Relaxed structures: Fm-3m RbBr(110) on P3221 SiO2(01-11)

2 cells of RbBr(110) on 2 of SiO2(01-11), with [1-10] along [2-1-10]; the film is strained by +0.5% and −0.2% in the plane and −0.2% along its normal. The learned potential PET-MAD placed the film on the substrate, for up to three pairs of terminations. DFT then relaxed up to 6 Å on each side of the interface, with the rest of the substrate held and the rest of the film rigid, and the same atoms of each slab alone.

The interface (16 Br, 72 O, 16 Rb and 36 Si atoms), relaxed in r2SCAN+rVV10:
140
Lattice="4.874 0 0 0 13.6808 0 0 0 51.2" pbc="T T F"
O 3.545 5.478 6.711
O 1.108 12.318 6.711
O 1.809 3.472 7.51
O 4.245 10.313 7.51
Si 2.731 4.816 7.825
Si 0.294 11.656 7.825
O 4.761 1.616 7.975
O 2.324 8.456 7.975
Si 1.31 2.265 8.396
Si 3.747 9.106 8.396
O 2.303 0.99 8.524
O 4.74 7.83 8.524
O 1.646 5.864 8.614
O 4.083 12.705 8.614
Si 3.807 0.562 8.681
Si 1.37 7.403 8.681
O 3.58 4.306 9.183
O 1.143 11.146 9.183
O 1.1 2.708 9.956
O 3.537 9.549 9.956
O 4.152 0.84 10.627
O 1.715 7.68 10.627
Si 3.594 4.703 10.715
Si 1.157 11.543 10.715
O 4.586 5.973 10.998
O 2.149 12.813 10.998
Si 0.173 2.236 11.148
Si 2.61 9.077 11.148
O 2.179 5.136 11.349
O 4.616 11.976 11.349
O 4.017 3.386 11.577
Si 1.16 6.329 11.569
O 1.58 10.226 11.577
Si 3.597 13.17 11.569
O 1.107 1.922 12.404
O 3.544 8.762 12.404
O 1.107 6.646 13.144
O 3.544 13.487 13.144
Si 1.132 2.183 13.999
Si 3.569 9.024 13.999
O 4.112 5.115 14.148
O 1.675 11.955 14.148
O 2.092 3.444 14.32
O 4.529 10.285 14.32
Si 0.173 6.402 14.435
Si 2.61 13.242 14.435
O 4.529 2.519 14.55
O 2.092 9.36 14.55
O 1.675 0.849 14.722
O 4.112 7.689 14.722
Si 3.569 3.78 14.87
Si 1.132 10.621 14.87
O 1.107 6.158 15.725
O 3.544 12.998 15.725
O 3.544 4.042 16.466
O 1.107 10.882 16.466
Si 1.132 6.419 17.321
Si 3.569 13.259 17.321
O 1.675 2.51 17.469
O 4.112 9.351 17.469
O 4.529 0.84 17.641
O 2.092 7.68 17.641
Si 2.61 3.797 17.756
Si 0.173 10.638 17.756
O 4.529 6.755 17.872
O 2.092 13.595 17.872
O 1.675 5.085 18.044
O 4.112 11.925 18.044
Si 1.132 1.176 18.192
Si 3.569 8.016 18.192
O 3.544 3.553 19.047
O 1.107 10.393 19.047
O 1.107 1.437 19.788
O 3.544 8.277 19.788
Si 3.588 3.811 20.65
Si 1.127 10.649 20.65
O 4.084 13.562 20.804
O 1.704 6.724 20.875
O 4.558 5.054 21.011
O 2.087 11.894 21.021
Si 0.156 1.164 21.056
Si 2.62 8.034 21.082
O 2.112 4.131 21.206
O 4.519 10.972 21.193
O 4.12 2.464 21.369
O 1.664 9.306 21.37
Si 1.159 5.38 21.596
Si 3.57 12.23 21.573
O 1.123 0.889 22.312
O 3.624 7.864 22.333
O 1.167 5.596 23.191
O 3.611 12.472 23.164
Si 1.223 1.206 23.876
Si 3.694 8.088 23.916
O 2.182 2.496 24.087
O 4.111 4.219 24.268
O 4.645 9.36 24.265
O 1.762 11.071 24.344
O 4.645 1.589 24.494
O 2.223 8.431 24.519
Si 0.319 5.436 24.583
O 4.223 6.78 24.65
Si 2.829 12.325 24.598
Si 3.609 2.797 24.74
O 1.806 13.631 24.666
Si 1.238 9.666 24.827
O 1.047 5.25 25.941
O 3.629 12.195 25.924
Br 3.266 2.663 26.989
Rb 3.076 6.346 27.125
Br 1.114 9.57 27.117
Rb 0.851 13.242 27.213
Rb 3.998 10.282 29.928
Br 4.117 0.024 30.129
Rb 4.291 3.454 30.116
Br 4.241 6.877 30.181
Rb 1.751 0.044 32.452
Br 1.751 3.464 32.452
Rb 1.751 6.884 32.452
Br 1.751 10.304 32.452
Br 4.188 0.044 34.871
Rb 4.188 3.464 34.871
Br 4.188 6.884 34.871
Rb 4.188 10.304 34.871
Rb 1.751 0.044 37.289
Br 1.751 3.464 37.289
Rb 1.751 6.884 37.289
Br 1.751 10.304 37.289
Br 4.188 0.044 39.708
Rb 4.188 3.464 39.708
Br 4.188 6.884 39.708
Rb 4.188 10.304 39.708
Rb 1.758 0.047 42.162
Br 1.747 3.468 42.171
Rb 1.758 6.887 42.162
Br 1.747 10.308 42.171
Br 4.201 0.041 44.481
Rb 4.181 3.461 44.469
Br 4.201 6.882 44.481
Rb 4.181 10.301 44.469

The strained slab of Fm-3m RbBr(110) alone (16 Br and 16 Rb atoms), relaxed in r2SCAN+rVV10:
32
Lattice="4.874 0 0 0 13.6808 0 0 0 30.24" pbc="T T F"
Rb 1.757 0.072 6.747
Br 1.788 3.493 6.715
Rb 1.738 6.917 6.742
Br 1.77 10.333 6.711
Rb 4.222 3.493 9.036
Br 4.181 6.918 9.046
Rb 4.204 10.335 9.035
Br 4.194 0.072 9.051
Rb 1.763 0.062 11.501
Br 1.763 3.482 11.501
Rb 1.763 6.902 11.501
Br 1.763 10.323 11.501
Br 4.2 0.062 13.919
Rb 4.2 3.482 13.919
Br 4.2 6.902 13.919
Rb 4.2 10.323 13.919
Rb 1.763 0.062 16.337
Br 1.763 3.482 16.337
Rb 1.763 6.902 16.337
Br 1.763 10.323 16.337
Br 4.2 0.062 18.756
Rb 4.2 3.482 18.756
Br 4.2 6.902 18.756
Rb 4.2 10.323 18.756
Rb 1.77 0.065 21.211
Br 1.759 3.486 21.219
Rb 1.77 6.905 21.211
Br 1.759 10.326 21.219
Br 4.213 0.059 23.529
Rb 4.193 3.479 23.517
Br 4.213 6.9 23.529
Rb 4.193 10.319 23.517
